Relaxed structures: Im-3m Li(100) on Fm-3m Pb(100)

5 cells of Li(100) on 5 of Pb(100), with [021] along [01-3]; the film is strained by +1.0% and +1.0% in the plane and −1.5% along its normal. The learned potential PET-MAD placed the film on the substrate, for up to three pairs of terminations. DFT then relaxed up to 6 Å on each side of the interface, with the rest of the substrate held and the rest of the film rigid, and the same atoms of each slab alone.

The interface (Li35Pb25), relaxed in r2SCAN+rVV10:
60
Lattice="3.5091 7.0181 0 -7.0181 3.5091 0 0 0 35.84" pbc="T T F"
Pb -3.511 3.505 7.087
Pb -0.002 3.505 7.087
Pb -3.511 7.014 7.087
Pb -0.002 7.014 7.087
Pb 3.507 7.014 7.087
Pb -1.76 1.749 9.457
Pb -5.269 5.258 9.457
Pb -1.76 5.258 9.457
Pb 1.749 5.258 9.457
Pb -1.76 8.767 9.457
Pb 0 0 12.02
Pb -3.509 3.509 12.02
Pb 0 3.509 12.02
Pb -3.509 7.018 12.02
Pb 0 7.018 12.02
Pb -1.749 5.223 14.329
Pb -5.273 5.291 14.43
Pb -1.797 1.768 14.528
Pb -1.722 8.793 14.454
Pb 1.756 5.261 14.596
Pb -3.389 6.865 16.713
Pb -6.926 3.619 16.833
Pb -0.166 3.544 16.932
Pb -0.108 6.984 16.886
Pb -3.56 3.542 16.96
Li 1.856 5.204 18.015
Li -1.926 1.764 18.418
Li -5.084 5.487 18.514
Li -1.869 8.558 18.492
Li -2.009 5.371 19.018
Li 0.088 0.263 19.704
Li -0.043 3.351 19.952
Li 0.595 6.737 20.08
Li -3.947 3.107 20.184
Li -3.979 7.727 20.333
Li -4.491 5.339 21.931
Li -1.505 7.47 21.946
Li -1.937 2.238 21.982
Li 0.692 4.694 22.268
Li -3.561 10.121 22.254
Li 0.299 2.122 23.807
Li -4.614 2.824 23.807
Li -1.806 4.929 23.807
Li 1.001 7.034 23.807
Li -3.912 7.736 23.807
Li -2.16 2.475 25.468
Li 0.647 4.58 25.468
Li -4.265 5.282 25.468
Li -1.458 7.388 25.468
Li -3.563 10.195 25.468
Li 0.296 2.129 27.109
Li -4.617 2.831 27.109
Li -1.81 4.937 27.109
Li 0.998 7.042 27.109
Li -3.915 7.744 27.109
Li -2.164 2.482 28.93
Li 0.643 4.587 28.93
Li -4.27 5.289 28.93
Li -1.462 7.394 28.93
Li -3.568 10.202 28.93

The strained slab of Im-3m Li(100) alone (Li35), relaxed in r2SCAN+rVV10:
35
Lattice="3.5091 7.0181 0 -7.0181 3.5091 0 0 0 24" pbc="T T F"
Li -2.187 2.503 6.788
Li 0.621 4.608 6.788
Li -4.292 5.31 6.788
Li -1.485 7.416 6.788
Li -3.59 10.223 6.788
Li 0.272 2.15 8.643
Li -4.641 2.852 8.643
Li -1.834 4.957 8.643
Li 0.973 7.063 8.643
Li -3.939 7.765 8.643
Li -2.183 2.498 10.332
Li 0.624 4.604 10.332
Li -4.289 5.306 10.332
Li -1.481 7.411 10.332
Li -3.587 10.219 10.332
Li 0.274 2.145 12.002
Li -4.638 2.847 12.002
Li -1.831 4.953 12.002
Li 0.976 7.058 12.002
Li -3.937 7.76 12.002
Li -2.184 2.499 13.662
Li 0.623 4.604 13.662
Li -4.29 5.306 13.662
Li -1.483 7.411 13.662
Li -3.588 10.219 13.662
Li 0.271 2.153 15.304
Li -4.641 2.855 15.304
Li -1.834 4.96 15.304
Li 0.973 7.066 15.304
Li -3.94 7.768 15.304
Li -2.189 2.505 17.125
Li 0.618 4.611 17.125
Li -4.294 5.313 17.125
Li -1.487 7.418 17.125
Li -3.593 10.225 17.125
